Relaxed structures from a DFT study of P on S's site in free-standing monolayer 1T-ZrS2

They can include metastable forms and reference structures, such as a clean host or a free molecule. Learned potentials proposed many of the starting structures, and made any amorphous part.

A slab (PS71Zr36, charge +1), relaxed in HSE06:
108
Lattice="22.0655 0 0 -11.0328 19.1093 0 0 0 19" pbc="T T F"
S 1.901 0.936 7.811
S 3.812 4.235 7.869
S -0.195 4.279 7.942
S 1.828 7.477 7.942
S 11.041 16.822 7.897
S 7.589 4.31 8.01
S 5.63 7.447 7.997
S 7.424 10.597 8.046
S 3.691 10.654 8.005
S 9.216 13.738 8.023
S 20.178 1.138 8.101
S -1.909 7.449 8.147
S 11.102 10.543 8.133
S -0.042 10.66 8.092
S 12.924 13.685 8.072
S 5.516 13.816 8.054
S 1.816 13.851 8.121
S -7.324 16.959 8.099
S 7.329 17.008 8.066
S 5.439 1.081 8.212
S 9.297 7.403 8.161
S -3.698 10.627 8.209
S 14.758 10.569 8.227
S -5.5 13.822 8.205
S -1.867 13.847 8.192
S -3.698 17.025 8.228
S -0.02 17.024 8.217
S 3.656 17.035 8.168
S 9.21 1.081 8.253
S 12.889 1.094 8.278
S 16.555 1.115 8.25
S 11.111 4.241 8.28
S 14.78 4.24 8.336
S 18.443 4.231 8.327
S 12.944 7.389 8.281
S 16.579 7.401 8.304
Zr 1.781 3.233 8.964
Zr 5.79 3.356 9.22
Zr 11.011 19 9.168
Zr 3.69 6.398 9.318
Zr 0.032 6.419 9.435
Zr 1.852 9.587 9.419
Zr 5.522 9.572 9.41
Zr 9.183 15.869 9.426
Zr 12.858 15.856 9.417
Zr 9.242 9.578 9.547
Zr 7.36 12.723 9.462
Zr 11.051 12.715 9.502
Zr 3.683 12.756 9.489
Zr 5.523 15.917 9.508
Zr -7.487 19.025 9.503
Zr 7.323 0.03 9.647
Zr 7.425 6.474 9.557
Zr -1.824 9.566 9.584
Zr -7.338 12.716 9.617
Zr -3.667 12.741 9.64
Zr 0.002 12.762 9.562
Zr 1.845 15.933 9.611
Zr 7.38 19.075 9.581
Zr 14.74 -0.001 9.665
Zr -1.716 3.17 9.691
Zr 9.317 3.184 9.705
Zr 12.953 3.188 9.745
Zr -3.622 6.356 9.724
Zr 11.089 6.378 9.709
Zr -5.482 9.545 9.701
Zr 12.913 9.542 9.662
Zr -5.523 15.911 9.662
Zr -1.848 15.949 9.652
Zr 0.013 19.103 9.675
Zr 16.627 3.173 9.778
Zr 14.766 6.368 9.767
S 1.899 5.242 10.652
S 5.491 5.261 10.797
S 3.696 8.454 10.811
S -9.335 17.953 10.816
S 9.307 18.002 10.825
P 0.402 1.963 10.862
S 0.085 8.481 10.909
S 7.328 8.527 10.949
S 1.875 11.65 10.92
S 5.527 11.657 10.888
S 9.187 11.689 10.943
S 7.387 14.84 10.9
S 11.018 14.845 10.886
S 7.252 2.247 10.955
S -1.666 5.323 11.032
S -1.798 11.686 11.028
S 12.852 11.702 11.026
S 3.714 14.837 10.968
S -7.421 14.875 10.993
S 0.011 14.859 11.037
S 5.578 17.994 11.019
S -5.641 18.124 11.015
S 2.515 1.985 11.061
S 11.044 2.116 11.15
S 18.53 2.055 11.09
S 9.169 5.346 11.062
S -3.596 8.52 11.102
S 11.022 8.53 11.071
S 14.734 8.519 11.147
S -5.503 11.701 11.085
S -3.692 14.884 11.082
S 1.856 18.027 11.084
S -1.88 18.08 11.088
S 14.757 2.084 11.166
S 12.894 5.311 11.173
S 16.625 5.307 11.189

A slab (PS71Zr36, charge +2, net moment 1 μB), relaxed in r2SCAN+rVV10:
108
Lattice="22.0701 0 0 -11.035 19.1132 0 0 0 19" pbc="T T F"
S 1.843 0.955 7.799
S -0.096 4.252 7.841
S 3.879 4.322 7.865
S 18.194 4.336 8.008
S 1.867 7.47 7.983
S -7.343 16.856 7.983
S 11.034 16.878 8.031
S 5.548 1.095 8.06
S 20.289 1.083 8.072
S -1.926 7.457 8.057
S 5.61 7.459 8.147
S -3.726 10.606 8.146
S -0.002 10.64 8.077
S 3.726 10.64 8.123
S -5.528 13.755 8.134
S -1.837 13.806 8.124
S 1.864 13.825 8.144
S -3.656 16.989 8.105
S 9.22 1.113 8.209
S 12.876 1.101 8.234
S 16.539 1.095 8.183
S 7.431 4.285 8.19
S 16.49 7.429 8.23
S 7.407 10.616 8.227
S 14.682 10.57 8.236
S 12.863 13.708 8.158
S 5.555 13.813 8.183
S 9.215 13.791 8.216
S 0.021 17.014 8.163
S 3.698 17.007 8.175
S 7.386 16.984 8.16
S 11.023 4.266 8.31
S 14.675 4.27 8.274
S 9.221 7.424 8.303
S 12.853 7.419 8.326
S 11.039 10.581 8.281
Zr 1.906 3.242 8.905
Zr 19.996 3.334 9.185
Zr -7.337 18.984 9.252
Zr 11.105 18.959 9.292
Zr 5.598 3.258 9.439
Zr 0.004 6.403 9.357
Zr 3.687 6.4 9.443
Zr 18.416 0.012 9.543
Zr -1.823 9.575 9.505
Zr 1.847 9.574 9.485
Zr 12.904 15.834 9.518
Zr -5.476 15.884 9.527
Zr -3.712 6.459 9.621
Zr 5.515 9.568 9.603
Zr -3.658 12.73 9.568
Zr 7.355 12.732 9.648
Zr 14.727 12.712 9.63
Zr 0.013 12.751 9.554
Zr 3.687 12.755 9.59
Zr -1.823 15.925 9.561
Zr 1.849 15.927 9.609
Zr 5.527 15.94 9.607
Zr 9.181 15.894 9.643
Zr -3.672 19.1 9.551
Zr 0.003 19.101 9.631
Zr 3.684 19.101 9.623
Zr 9.211 3.17 9.75
Zr 12.85 3.188 9.721
Zr 16.47 3.179 9.687
Zr 7.365 6.413 9.714
Zr 9.202 9.561 9.733
Zr 16.54 9.574 9.66
Zr 11.034 12.716 9.685
Zr 11.03 6.373 9.79
Zr 14.697 6.38 9.759
Zr 12.869 9.546 9.755
S 1.808 5.166 10.669
S 3.332 2.053 10.822
S -1.769 5.205 10.818
S -9.155 18.056 10.819
S 18.54 2.201 10.905
S 0.018 8.422 10.888
S 3.635 8.442 10.949
S -5.61 18.073 10.883
S 9.337 18.15 10.922
S 7.235 2.116 11.013
S 5.416 5.252 10.972
S -3.618 8.503 11.044
S 1.835 11.646 10.98
S -1.818 11.66 10.986
S -7.342 14.892 10.996
S -3.681 14.872 10.996
S -0.004 14.856 11.014
S 3.693 14.87 11.04
S 11.081 14.906 11.04
S -1.88 18.041 11.022
S 5.588 18.084 11.03
S 11.023 2.084 11.145
S 14.737 2.098 11.125
S 16.612 5.307 11.1
S 7.303 8.503 11.127
S -5.485 11.698 11.065
S 5.5 11.68 11.057
S 9.187 11.705 11.132
S 12.898 11.712 11.126
S 7.373 14.897 11.075
S 1.85 18.042 11.062
P 1.241 2.036 11.182
S 9.147 5.296 11.175
S 12.88 5.289 11.197
S 11.025 8.509 11.201
S 14.748 8.513 11.164

A slab (PS71Zr36, charge +2, net moment 1 μB), relaxed in rev-vdW-DF2:
108
Lattice="21.9866 0 0 -10.9933 19.041 0 0 0 19" pbc="T T F"
S 1.846 0.94 7.746
S -0.104 4.245 7.805
S 3.877 4.32 7.84
S 5.548 1.091 8.03
S 20.197 1.076 8.037
S 18.108 4.327 8.01
S 1.867 7.442 7.979
S -7.314 16.775 7.971
S 10.993 16.808 8.028
S -1.933 7.432 8.054
S -0.002 10.599 8.079
S 3.718 10.598 8.133
S -5.513 13.697 8.145
S -1.832 13.749 8.129
S -3.639 16.917 8.101
S 9.196 1.117 8.211
S 12.828 1.104 8.246
S 16.467 1.098 8.185
S 7.411 4.275 8.198
S 5.591 7.431 8.161
S 16.419 7.402 8.248
S -3.721 10.565 8.156
S 7.383 10.575 8.248
S 9.184 13.739 8.235
S 12.811 13.651 8.176
S 1.86 13.772 8.151
S 5.538 13.757 8.195
S 3.685 16.943 8.182
S 7.359 16.912 8.161
S 0.026 16.951 8.168
S 10.982 4.257 8.33
S 14.617 4.26 8.293
S 9.188 7.399 8.327
S 10.997 10.543 8.31
S 14.62 10.53 8.26
S 12.802 7.396 8.353
Zr 1.9 3.22 8.85
Zr 19.921 3.32 9.174
Zr -7.298 18.916 9.223
Zr 0 6.38 9.346
Zr 11.063 18.913 9.273
Zr 5.568 3.237 9.441
Zr 18.342 0.013 9.539
Zr 3.669 6.367 9.461
Zr -1.817 9.538 9.518
Zr 1.84 9.537 9.497
Zr -5.455 15.822 9.543
Zr 12.852 15.79 9.525
Zr -3.652 19.023 9.546
Zr -3.698 6.434 9.645
Zr 5.493 9.527 9.632
Zr -3.644 12.681 9.59
Zr 0.014 12.702 9.57
Zr 3.675 12.705 9.613
Zr -1.814 15.863 9.573
Zr 1.843 15.865 9.628
Zr 5.507 15.88 9.626
Zr 3.669 19.029 9.642
Zr 16.409 3.167 9.715
Zr 7.335 6.385 9.742
Zr 16.474 9.541 9.692
Zr 7.327 12.684 9.679
Zr 10.992 12.673 9.725
Zr 14.668 12.672 9.663
Zr 9.15 15.842 9.667
Zr 0.005 19.029 9.65
Zr 9.172 3.158 9.778
Zr 12.799 3.178 9.754
Zr 10.987 6.35 9.83
Zr 14.641 6.357 9.796
Zr 9.166 9.526 9.774
Zr 12.819 9.512 9.798
S 1.784 5.11 10.667
S 3.33 2.048 10.784
S -1.751 5.174 10.827
S -9.114 18.019 10.824
S 18.485 2.191 10.918
S 0.018 8.378 10.905
S -5.595 18.017 10.888
S 9.314 18.105 10.929
S 7.196 2.1 11.03
S 5.385 5.219 10.997
S 3.613 8.399 10.979
S -1.809 11.612 11.016
S 1.826 11.595 11.009
S -3.667 14.82 11.025
S -0.005 14.797 11.043
S -7.316 14.852 11.027
S -1.878 17.972 11.045
P 1.208 2.025 11.133
S 16.555 5.286 11.141
S -3.597 8.47 11.078
S 5.477 11.636 11.097
S -5.461 11.659 11.107
S 3.681 14.814 11.073
S 7.348 14.849 11.111
S 11.046 14.868 11.076
S 1.844 17.972 11.094
S 5.574 18.02 11.054
S 10.979 2.072 11.183
S 14.685 2.086 11.163
S 9.106 5.273 11.219
S 12.832 5.267 11.246
S 7.269 8.468 11.171
S 14.696 8.483 11.213
S 9.149 11.666 11.181
S 12.85 11.676 11.177
S 10.981 8.478 11.254

A slab (PS71Zr36, charge +1), relaxed in rev-vdW-DF2:
108
Lattice="21.9866 0 0 -10.9933 19.041 0 0 0 19" pbc="T T F"
S 1.863 0.939 7.782
S 3.774 4.239 7.829
S -0.222 4.266 7.919
S 1.793 7.452 7.919
S 10.973 16.767 7.886
S 7.533 4.295 8.006
S 5.594 7.424 7.988
S 3.658 10.616 7.989
S 7.379 10.561 8.044
S 9.161 13.693 8.021
S 5.478 13.766 8.042
S 20.077 1.135 8.075
S -1.932 7.423 8.127
S 11.035 10.502 8.134
S -0.071 10.621 8.069
S 12.85 13.634 8.065
S 1.787 13.801 8.098
S -7.323 16.894 8.072
S 7.284 16.945 8.052
S 3.62 16.977 8.146
S 5.408 1.07 8.159
S 9.158 1.087 8.228
S 16.469 1.117 8.232
S 9.236 7.374 8.164
S 14.675 10.531 8.221
S -3.717 10.589 8.192
S -5.511 13.772 8.188
S -1.888 13.795 8.167
S -3.71 16.958 8.196
S -0.044 16.965 8.189
S 12.82 1.097 8.259
S 11.04 4.228 8.275
S 14.702 4.227 8.326
S 18.353 4.212 8.311
S 12.87 7.362 8.279
S 16.49 7.374 8.294
Zr 1.761 3.227 8.937
Zr 5.726 3.334 9.217
Zr 10.948 18.936 9.166
Zr 3.649 6.378 9.315
Zr 0.006 6.394 9.435
Zr 5.476 9.537 9.418
Zr 1.82 9.554 9.413
Zr 9.127 15.814 9.448
Zr 12.793 15.812 9.418
Zr 3.645 12.712 9.49
Zr 7.309 12.677 9.479
Zr 10.989 12.676 9.518
Zr 5.48 15.862 9.509
Zr -7.467 18.97 9.483
Zr 7.278 0.027 9.624
Zr 7.366 6.448 9.58
Zr -1.842 9.529 9.582
Zr 9.184 9.546 9.572
Zr -3.679 12.694 9.641
Zr -0.023 12.715 9.557
Zr 14.648 12.672 9.629
Zr -1.865 15.891 9.641
Zr 1.815 15.876 9.604
Zr 7.331 19.007 9.574
Zr 14.663 -0.001 9.665
Zr -1.728 3.149 9.698
Zr 9.25 3.173 9.723
Zr -3.632 6.33 9.729
Zr 11.021 6.355 9.728
Zr -5.488 9.51 9.711
Zr 12.84 9.509 9.682
Zr -5.526 15.853 9.661
Zr -0.011 19.035 9.668
Zr 12.88 3.178 9.754
Zr 16.545 3.161 9.788
Zr 14.688 6.346 9.783
S 1.87 5.221 10.668
S 5.429 5.232 10.82
S 3.651 8.426 10.833
S -9.32 17.902 10.831
P 0.395 1.979 10.882
S 0.061 8.451 10.927
S 1.84 11.608 10.937
S 5.478 11.618 10.917
S 7.333 14.794 10.933
S 10.958 14.799 10.919
S 9.256 17.953 10.851
S 2.544 1.99 11.047
S 7.184 2.228 10.97
S 7.266 8.497 10.987
S -1.815 11.646 11.045
S 9.126 11.651 10.982
S -7.419 14.832 11.017
S -0.015 14.807 11.048
S 3.673 14.786 10.987
S 5.535 17.932 11.037
S -5.645 18.069 11.02
S 18.446 2.044 11.112
S -1.681 5.307 11.052
S 9.105 5.323 11.1
S -3.605 8.49 11.125
S 10.956 8.5 11.112
S -5.506 11.663 11.112
S 12.782 11.665 11.062
S -3.702 14.835 11.097
S -1.901 18.015 11.095
S 1.823 17.962 11.098
S 10.977 2.101 11.174
S 14.679 2.074 11.19
S 12.822 5.289 11.207
S 16.545 5.287 11.218
S 14.658 8.489 11.181

A slab (PS71Zr36, net moment 1 μB), relaxed in rev-vdW-DF2:
108
Lattice="21.9866 0 0 -10.9933 19.041 0 0 0 19" pbc="T T F"
S 1.847 1.056 8.025
S 5.497 1.059 8.016
S 9.159 1.058 8.006
S 12.826 1.057 8
S 16.491 1.054 8
S 20.146 1.053 8.015
S 0.007 4.244 8.024
S 3.657 4.226 8.023
S 7.325 4.232 8.013
S 10.99 4.228 8.002
S 14.657 4.229 7.993
S 18.33 4.229 7.995
S -1.823 7.408 8.001
S 1.834 7.405 8.016
S 5.495 7.4 8.014
S 9.154 7.401 8.004
S 12.822 7.402 7.992
S 16.488 7.406 7.99
S -3.659 10.58 7.995
S 0.004 10.577 8.004
S 3.665 10.576 8.007
S 7.325 10.576 8.003
S 10.989 10.576 7.993
S 14.658 10.579 7.991
S 12.827 13.749 7.991
S -5.493 13.755 7.996
S -1.83 13.753 7.998
S 1.835 13.752 8
S 5.496 13.752 8.001
S 9.159 13.751 7.995
S -7.322 16.932 8.003
S -3.664 16.929 8.005
S 0.002 16.926 8
S 3.666 16.925 8.001
S 7.327 16.927 8
S 10.995 16.93 7.997
Zr 16.508 3.178 9.438
Zr -3.653 6.331 9.436
Zr 10.994 6.346 9.45
Zr 14.663 6.347 9.443
Zr -5.492 9.517 9.442
Zr 12.828 9.522 9.44
Zr -7.33 12.7 9.444
Zr 10.995 12.699 9.443
Zr -9.171 15.885 9.437
Zr 9.174 15.885 9.442
Zr 0.002 0.046 9.501
Zr 3.654 0.003 9.478
Zr 7.324 0.002 9.467
Zr 10.994 0 9.454
Zr 14.663 0.002 9.456
Zr 18.331 0.005 9.462
Zr -1.797 3.153 9.501
Zr 1.786 3.15 9.523
Zr 5.474 3.17 9.465
Zr 9.154 3.171 9.46
Zr 12.83 3.172 9.453
Zr 0 6.338 9.474
Zr 3.657 6.33 9.467
Zr 7.326 6.344 9.469
Zr -1.833 9.516 9.457
Zr 1.832 9.515 9.465
Zr 5.493 9.517 9.462
Zr 9.161 9.521 9.451
Zr -3.665 12.693 9.45
Zr 0 12.692 9.452
Zr 3.665 12.694 9.456
Zr 7.332 12.7 9.453
Zr -5.502 15.869 9.458
Zr -1.834 15.868 9.451
Zr 1.834 15.868 9.453
Zr 5.502 15.87 9.456
S 3.683 2.105 10.94
S 7.335 2.115 10.916
S 10.997 2.115 10.907
S 14.66 2.119 10.901
S 18.304 2.109 10.922
S -1.844 5.314 10.923
S 1.83 5.309 10.94
S 5.497 5.29 10.923
S 9.166 5.289 10.912
S 12.828 5.291 10.901
S 16.489 5.29 10.896
S -3.67 8.463 10.898
S -0.003 8.474 10.917
S 3.666 8.467 10.917
S 7.332 8.466 10.913
S 10.997 8.464 10.9
S 14.657 8.463 10.895
S -5.497 11.634 10.897
S -1.833 11.64 10.905
S 1.832 11.642 10.91
S 5.498 11.639 10.909
S 9.164 11.637 10.902
S 12.826 11.634 10.896
S -7.33 14.803 10.899
S -3.661 14.806 10.905
S 0.001 14.81 10.904
S 3.664 14.81 10.907
S 7.332 14.809 10.903
S 10.995 14.807 10.898
S -9.145 17.961 10.925
S -5.487 17.973 10.919
S -1.826 17.98 10.909
S 1.832 17.982 10.906
S 5.49 17.979 10.91
S 9.145 17.97 10.923
P -0.009 2.109 11.01

A slab (PS71Zr36, charge -1), relaxed in rev-vdW-DF2:
108
Lattice="21.9866 0 0 -10.9933 19.041 0 0 0 19" pbc="T T F"
S 9.157 7.403 7.943
S 12.83 7.402 7.943
S 10.994 10.583 7.944
S 5.487 1.044 8.001
S 9.158 1.046 7.979
S 12.829 1.046 7.98
S 16.5 1.044 8.001
S 3.637 4.215 8.008
S 7.325 4.223 7.964
S 10.994 4.221 7.957
S 14.663 4.223 7.964
S 18.35 4.215 8.008
S -1.816 7.403 7.999
S 1.815 7.403 7.998
S 5.487 7.405 7.963
S 16.499 7.405 7.964
S -3.653 10.582 7.978
S 0 10.579 7.992
S 3.654 10.582 7.977
S 7.321 10.583 7.956
S 14.666 10.584 7.958
S -5.489 13.76 7.98
S -1.83 13.754 7.988
S 1.829 13.754 7.987
S 5.489 13.761 7.979
S 9.157 13.76 7.965
S 12.831 13.76 7.966
S -7.321 16.941 8.002
S -3.664 16.925 7.995
S 0 16.922 7.989
S 3.664 16.925 7.995
S 7.322 16.941 8.001
S 10.994 16.955 8.008
S 1.83 1.058 8.065
S 20.156 1.059 8.065
S 0.001 4.228 8.064
Zr 10.994 0.002 9.437
Zr 5.465 3.175 9.422
Zr 9.152 3.172 9.416
Zr 12.833 3.171 9.417
Zr 16.517 3.177 9.422
Zr 3.654 6.321 9.421
Zr 7.323 6.343 9.402
Zr 10.994 6.344 9.391
Zr 14.664 6.344 9.402
Zr 18.335 6.32 9.421
Zr -5.491 9.515 9.416
Zr -1.834 9.511 9.448
Zr 1.834 9.512 9.447
Zr 5.492 9.515 9.416
Zr 9.159 9.523 9.392
Zr 12.828 9.523 9.392
Zr -7.332 12.703 9.419
Zr -3.667 12.693 9.437
Zr 0 12.69 9.442
Zr 3.667 12.693 9.436
Zr 7.332 12.704 9.416
Zr 10.993 12.703 9.403
Zr -1.836 15.869 9.444
Zr 1.835 15.869 9.444
Zr 9.178 15.895 9.423
Zr 12.807 15.893 9.423
Zr 3.65 0.009 9.49
Zr 7.322 0.005 9.452
Zr 14.666 0.005 9.452
Zr 18.337 0.01 9.49
Zr 0.002 6.331 9.486
Zr -5.506 15.871 9.453
Zr 5.505 15.871 9.452
Zr 0.001 0.065 9.581
Zr -1.781 3.144 9.58
Zr 1.778 3.144 9.579
S 10.993 8.462 10.843
S 3.72 2.108 10.945
S 7.341 2.126 10.882
S 10.994 2.124 10.874
S 14.646 2.126 10.882
S 18.268 2.108 10.945
S -1.852 5.341 10.943
S 1.852 5.341 10.944
S 5.509 5.297 10.875
S 9.165 5.298 10.856
S 12.821 5.298 10.856
S 16.478 5.297 10.875
S -3.678 8.469 10.881
S 0.001 8.487 10.911
S 3.679 8.469 10.88
S 7.338 8.462 10.856
S 14.648 8.462 10.856
S -5.503 11.631 10.874
S -1.835 11.641 10.894
S 1.836 11.641 10.893
S 5.503 11.632 10.873
S 9.166 11.628 10.857
S 12.82 11.627 10.857
S -7.331 14.794 10.884
S -3.661 14.803 10.896
S 0 14.809 10.895
S 3.662 14.803 10.895
S 7.331 14.794 10.882
S 10.993 14.795 10.877
S -9.127 17.94 10.946
S 9.126 17.939 10.945
S -5.475 17.971 10.915
S -1.826 17.984 10.896
S 1.825 17.984 10.896
S 5.475 17.971 10.915
P 0.001 2.115 11.057
